Relaxed crystal structures

Cu2SiS3 (Cc), relaxed in B3LYP:
{"group": "Cc", "cell": {"a": 6.462, "b": 11.42, "c": 6.402, "beta": 107.55}, "sites": [["Cu", "4a", 0, 0.0892, 0], ["Cu", "4a", 0.0109, 0.2504, 0.4952], ["Si", "4a", 0.0309, 0.4169, 0.0213], ["S", "4a", 0.3723, 0.4168, 0.1153], ["S", "4a", 0.3928, 0.2335, 0.6155], ["S", "4a", 0.4006, 0.073, 0.1518]]}

PbCu8Si3S12 (P1), relaxed in B3LYP:
{"group": "P1", "cell": {"a": 8.673, "b": 6.615, "c": 8.605, "alpha": 99.02, "beta": 95.28, "gamma": 81.63}, "sites": [["Cu", "1a", 0.0895, 0.9942, 0.0889], ["Cu", "1a", 0.6871, 0.2957, 0.1497], ["Cu", "1a", 0.4658, 0.8367, -0.0512], ["Cu", "1a", 0.7717, 0.054, 0.7501], ["Cu", "1a", 0.6263, 0.5389, 0.5764], ["Cu", "1a", 0.1765, 0.7865, 0.6595], ["Cu", "1a", 1.0145, 0.3066, 0.5012], ["Cu", "1a", 0.2717, 0.5523, 0.2375], ["Pb", "1a", 0.4489, 0.0624, 0.392], ["Si", "1a", 0.3528, 0.3136, 0.8164], ["Si", "1a", 0.9493, 0.5548, 0.9038], ["Si", "1a", 0.8795, 0.7943, 0.3208], ["S", "1a", 0.5086, 0.403, 0.3381], ["S", "1a", 0.4076, 0.5889, 0.7475], ["S", "1a", 0.5554, 0.1346, 0.9119], ["S", "1a", 0.3293, 0.8472, 0.1577], ["S", "1a", 0.1683, 0.3697, 0.99], ["S", "1a", 0.7902, 0.6046, 0.0997], ["S", "1a", 0.9895, 0.8441, 0.8501], ["S", "1a", 0.9094, 0.0938, 0.275], ["S", "1a", 0.0766, 0.615, 0.4186], ["S", "1a", 0.8438, 0.3719, 0.7092], ["S", "1a", 0.7062, 0.8409, 0.4997], ["S", "1a", 0.2455, 0.1211, 0.617]]}

Cu8HfSi3S12 (P1), relaxed in B3LYP:
{"group": "P1", "cell": {"a": 8.575, "b": 6.517, "c": 8.556, "alpha": 98.42, "beta": 96.06, "gamma": 81.9}, "sites": [["Cu", "1a", 0.0895, 0.9942, 0.0889], ["Cu", "1a", 0.6768, 0.2371, 0.1628], ["Cu", "1a", 0.5081, 0.7534, 0.0017], ["Cu", "1a", 0.7502, -0.0002, 0.755], ["Cu", "1a", 0.5943, 0.4704, 0.5975], ["Cu", "1a", 0.1654, 0.735, 0.6748], ["Cu", "1a", 0.9987, 0.2622, 0.5109], ["Cu", "1a", 0.258, 0.5141, 0.2533], ["Hf", "1a", 0.4359, 0.0124, 0.4232], ["Si", "1a", 0.3442, 0.2624, 0.8358], ["Si", "1a", 0.9346, 0.5109, 0.9136], ["Si", "1a", 0.8654, 0.7546, 0.3284], ["S", "1a", 0.4916, 0.3286, 0.3516], ["S", "1a", 0.3978, 0.5492, 0.78], ["S", "1a", 0.5482, 0.0778, 0.929], ["S", "1a", 0.3264, 0.8253, 0.1919], ["S", "1a", 0.1548, 0.3213, 1.0082], ["S", "1a", 0.7671, 0.5655, 0.1064], ["S", "1a", 0.9783, 0.8029, 0.8622], ["S", "1a", 0.9049, 0.0524, 0.2808], ["S", "1a", 0.0627, 0.5712, 0.4295], ["S", "1a", 0.8315, 0.3236, 0.7176], ["S", "1a", 0.6851, 0.7956, 0.5009], ["S", "1a", 0.2394, 0.0738, 0.6287]]}

Cu8TiSi3S12 (P1), relaxed in B3LYP:
{"group": "P1", "cell": {"a": 8.512, "b": 6.482, "c": 8.494, "alpha": 98.32, "beta": 95.66, "gamma": 81.86}, "sites": [["Cu", "1a", 0.0895, 0.9942, 0.0889], ["Cu", "1a", 0.6715, 0.2408, 0.1633], ["Cu", "1a", 0.5021, 0.7563, 0.0014], ["Cu", "1a", 0.7474, -0.0008, 0.7517], ["Cu", "1a", 0.5938, 0.4898, 0.5902], ["Cu", "1a", 0.1644, 0.7437, 0.6697], ["Cu", "1a", 0.9997, 0.2601, 0.5102], ["Cu", "1a", 0.2567, 0.5131, 0.2512], ["Ti", "1a", 0.4318, 0.0125, 0.4174], ["Si", "1a", 0.3434, 0.2635, 0.829], ["Si", "1a", 0.9313, 0.5118, 0.911], ["Si", "1a", 0.8579, 0.7573, 0.3279], ["S", "1a", 0.4841, 0.3156, 0.3547], ["S", "1a", 0.396, 0.5544, 0.7768], ["S", "1a", 0.5454, 0.0801, 0.9285], ["S", "1a", 0.3264, 0.8312, 0.201], ["S", "1a", 0.153, 0.3217, 1.0046], ["S", "1a", 0.7611, 0.5673, 0.1053], ["S", "1a", 0.9767, 0.8056, 0.8609], ["S", "1a", 0.9004, 0.055, 0.2798], ["S", "1a", 0.0572, 0.5738, 0.4281], ["S", "1a", 0.8273, 0.326, 0.7144], ["S", "1a", 0.6715, 0.803, 0.4983], ["S", "1a", 0.2438, 0.0738, 0.6185]]}

Cu8Si3CS12 (P1), relaxed in B3LYP:
{"group": "P1", "cell": {"a": 8.554, "b": 6.451, "c": 8.85, "alpha": 100.26, "beta": 99.3, "gamma": 79.77}, "sites": [["Cu", "1a", 0.0895, 0.9942, 0.0889], ["Cu", "1a", 0.6842, 0.2412, 0.1127], ["Cu", "1a", 0.4784, 0.7458, -0.0257], ["Cu", "1a", 0.7329, 0.0602, 0.7971], ["Cu", "1a", 0.537, 0.3865, 0.6], ["Cu", "1a", 0.1298, 0.7626, 0.6608], ["Cu", "1a", 0.9805, 0.2648, 0.5031], ["Cu", "1a", 0.2043, 0.4172, 0.2536], ["C", "1a", 0.4643, -0.0244, 0.3167], ["Si", "1a", 0.3039, 0.2496, 0.8123], ["Si", "1a", 0.9067, 0.523, 0.8928], ["Si", "1a", 0.8337, 0.771, 0.2939], ["S", "1a", 0.447, 0.2456, 0.3511], ["S", "1a", 0.3564, 0.5412, 0.7661], ["S", "1a", 0.5163, 0.0746, 0.9232], ["S", "1a", 0.3369, 0.8304, 0.1922], ["S", "1a", 0.1273, 0.3283, 0.9909], ["S", "1a", 0.7432, 0.5737, 0.0734], ["S", "1a", 0.9575, 0.8154, 0.8543], ["S", "1a", 0.8908, 0.0644, 0.2605], ["S", "1a", 0.0228, 0.5823, 0.4172], ["S", "1a", 0.8015, 0.3347, 0.6941], ["S", "1a", 0.6284, 0.8232, 0.4239], ["S", "1a", 0.2108, 0.0655, 0.6129]]}

Cu8SnSi3S12 (P1), relaxed in B3LYP:
{"group": "P1", "cell": {"a": 8.559, "b": 6.552, "c": 8.545, "alpha": 98.54, "beta": 95.42, "gamma": 81.51}, "sites": [["Cu", "1a", 0.0895, 0.9942, 0.0889], ["Cu", "1a", 0.6756, 0.2512, 0.1623], ["Cu", "1a", 0.508, 0.7574, -0.006], ["Cu", "1a", 0.7605, 0.0131, 0.7627], ["Cu", "1a", 0.6064, 0.4954, 0.5956], ["Cu", "1a", 0.1703, 0.7395, 0.67], ["Cu", "1a", 1.0029, 0.2655, 0.5092], ["Cu", "1a", 0.2567, 0.5153, 0.2499], ["Sn", "1a", 0.4376, 0.0216, 0.4075], ["Si", "1a", 0.3499, 0.2662, 0.8315], ["Si", "1a", 0.9385, 0.5164, 0.9127], ["Si", "1a", 0.8636, 0.7628, 0.3284], ["S", "1a", 0.4935, 0.3494, 0.3551], ["S", "1a", 0.4013, 0.5515, 0.7745], ["S", "1a", 0.5511, 0.0835, 0.9294], ["S", "1a", 0.3248, 0.8189, 0.1823], ["S", "1a", 0.1572, 0.3227, 1.0042], ["S", "1a", 0.7684, 0.5736, 0.1059], ["S", "1a", 0.9836, 0.8062, 0.8613], ["S", "1a", 0.9029, 0.0591, 0.2813], ["S", "1a", 0.0602, 0.5778, 0.4286], ["S", "1a", 0.8348, 0.3313, 0.7177], ["S", "1a", 0.6842, 0.8081, 0.5077], ["S", "1a", 0.2454, 0.0763, 0.6232]]}

Cu8ZrSi3S12 (P1), relaxed in B3LYP:
{"group": "P1", "cell": {"a": 8.578, "b": 6.518, "c": 8.557, "alpha": 98.31, "beta": 96.11, "gamma": 82.05}, "sites": [["Cu", "1a", 0.0895, 0.9942, 0.0889], ["Cu", "1a", 0.6771, 0.2364, 0.1623], ["Cu", "1a", 0.5072, 0.7534, -0.0008], ["Cu", "1a", 0.7506, -0.0007, 0.7541], ["Cu", "1a", 0.5961, 0.4755, 0.595], ["Cu", "1a", 0.1659, 0.7357, 0.6752], ["Cu", "1a", 0.9993, 0.2619, 0.5115], ["Cu", "1a", 0.2587, 0.5146, 0.253], ["Zr", "1a", 0.4349, 0.0128, 0.4224], ["Si", "1a", 0.3437, 0.2621, 0.8353], ["Si", "1a", 0.9346, 0.5107, 0.9135], ["Si", "1a", 0.8663, 0.7535, 0.3285], ["S", "1a", 0.4925, 0.3302, 0.3502], ["S", "1a", 0.3983, 0.5482, 0.7781], ["S", "1a", 0.5482, 0.078, 0.928], ["S", "1a", 0.3265, 0.8244, 0.1891], ["S", "1a", 0.155, 0.322, 1.0084], ["S", "1a", 0.7676, 0.5651, 0.1061], ["S", "1a", 0.9786, 0.8028, 0.8621], ["S", "1a", 0.9053, 0.0519, 0.2808], ["S", "1a", 0.0638, 0.5707, 0.4294], ["S", "1a", 0.831, 0.3241, 0.7175], ["S", "1a", 0.6869, 0.794, 0.5008], ["S", "1a", 0.2369, 0.0743, 0.6303]]}
